Relaxed crystal structures

Ag2HgGeTe2S2 (C2), relaxed in r2SCAN:
{"group": "C2", "cell": {"a": 8.771, "b": 11.576, "c": 6.025, "beta": 134.01}, "sites": [["Ag", "2a", 0, 0, 0], ["Ge", "2a", 0, 0.4926, 0], ["Ag", "2b", 0, 0.1856, 0.5], ["Hg", "2b", 0, 0.739, 0.5], ["S", "4c", 0.2898, 0.0991, 0.5652], ["Te", "4c", 0.2207, 0.3624, -0.0416]]}
